CsCa4AsO3 (P-6m2)

CsCa4AsO3 was built from KCa4AsO3 (P-6m2; itself a randomly generated crystal) by replacing K by Cs.

Method
Structure relaxed by r2SCAN in the program VASP. Also run on that structure: the hybrid PBE0@PBE (GPAW). Relaxed separately: PBE (GPAW) and the machine-learned potential MACE-MPA-0.

Computing times, on virtual CPUs of a shared server
Method | k-points | One run
r2SCAN (VASP) | 4×4×6 | not given
r2SCAN (GPAW) | 4×4×6 | 9.6 min on 4 CPUs
PBE (GPAW) | 4×4×6 | 5.4 min on 2 CPUs
revTPSS (VASP) | 4×4×6 | not given
PBE0@PBE (GPAW) | 2×2×3 | 67 s on 4 CPUs
MACE-MPA-0 | n/a | under 1 s on 1 CPU
One run is the wall time to compute the 9-atom cell from scratch, at fixed geometry with those k-points, plus any analysis of its bands, orbitals and charges, which differs between methods.

The PBE0@PBE k-mesh misses a band edge, which was reached by a step of 0.19 eV along the r2SCAN bands.

Structure
data_CsCa4AsO3
_symmetry_space_group_name_H-M 'P-6m2'
_symmetry_Int_Tables_number 187
_cell_length_a 7.424
_cell_length_b 7.424
_cell_length_c 4.767
_cell_angle_alpha 90
_cell_angle_beta 90
_cell_angle_gamma 120
loop_
_atom_site_label
_atom_site_fract_x
_atom_site_fract_y
_atom_site_fract_z
O1 0.1599 0.3197 0
Cs1 0 0 0.5
Ca1 0.3596 0.1798 0
Ca2 0.3333 0.6667 0
As1 0.6667 0.3333 0.5

Stability
At 0 K, MACE-MPA-0 finds it unstable, with imaginary vibration at the zone centre (down to 30i cm⁻¹).

Properties
Property | r2SCAN | PBE0@PBE | PBE | MACE-MPA-0
Band gap (eV) | 1.83 | 2.93 | 1.45 | n/a
Formation energy (eV/atom) | −2.107 | n/a | −1.883 | −1.955
Volume per atom (Å³) | 25.28 | n/a | 25.87 | 26.19
Bulk modulus (GPa) | n/a | n/a | n/a | 35
Harmonic-mean electron mass (m_e) | 0.416 | n/a | 0.363 | n/a
Harmonic-mean hole mass (m_e) | 2.13 | n/a | 1.98 | n/a

In r2SCAN the gap is indirect; the valence edge is mainly As p.